Relaxed crystal structures

LiBH4 (P42/nmc), relaxed in PBE:
{"group": "P4_2/nmc", "origin": 1, "cell": {"a": 4.71, "c": 4.696}, "sites": [["Li", "2a", 0, 0, 0], ["B", "2b", 0, 0, 0.5], ["H", "8g", 0, 0.2163, 0.3546]]}

Sc(BH4)H2 (P-3), relaxed in PBE:
{"group": "P-3", "cell": {"a": 3.689, "c": 12.065}, "sites": [["Sc", "2d", "1/3", "2/3", 0.1183], ["B", "2d", "1/3", "2/3", 0.3019], ["H", "2d", "1/3", "2/3", 0.4008], ["H", "2d", "1/3", "2/3", 0.9405], ["H", "2c", 0, 0, 0.1084], ["H", "6g", 0.6169, 0.6295, 0.2574]]}

Y(BH4)H2 (P-3), relaxed in PBE:
{"group": "P-3", "cell": {"a": 3.916, "c": 12.585}, "sites": [["Y", "2d", "1/3", "2/3", 0.1247], ["B", "2d", "1/3", "2/3", 0.3137], ["H", "2d", "1/3", "2/3", 0.4085], ["H", "2d", "1/3", "2/3", 0.9377], ["H", "2c", 0, 0, 0.1138], ["H", "6g", 0.5989, 0.6228, 0.2724]]}

Sc(BH4)H2 (Pban), relaxed in PBE:
{"group": "Pban", "origin": 1, "cell": {"a": 3.624, "b": 6.299, "c": 5.095}, "sites": [["Sc", "2a", 0, 0, 0], ["B", "2d", 0, 0, 0.5], ["H", "4i", 0, 0.3334, 0], ["H", "8m", 0.1992, 0.1137, 0.3654]]}

TiH2(BH4) (Pban), relaxed in PBE:
{"group": "Pban", "origin": 1, "cell": {"a": 3.42, "b": 5.98, "c": 4.821}, "sites": [["Ti", "2a", 0, 0, 0], ["B", "2d", 0, 0, 0.5], ["H", "4i", 0, 0.3331, 0], ["H", "8m", 0.2112, 0.1177, 0.3551]]}

HfH3(BH4) (Pccm), relaxed in PBE:
{"group": "Pccm", "cell": {"a": 5.11, "b": 4.014, "c": 6.842}, "sites": [["Hf", "2e", 0, 0, 0.25], ["B", "2f", 0.5, 0, 0.25], ["H", "2g", 0, 0.5, 0.25], ["H", "4q", 0.1192, 0.7923, 0], ["H", "8r", 0.3657, 0.1866, 0.1478]]}

LiBH4 (F-43m), relaxed in PBE:
{"group": "F-43m", "cell": {"a": 5.744}, "sites": [["Li", "4a", 0, 0, 0], ["B", "4b", 0.5, 0.5, 0.5], ["H", "16e", 0.3775, 0.3775, 0.3775]]}
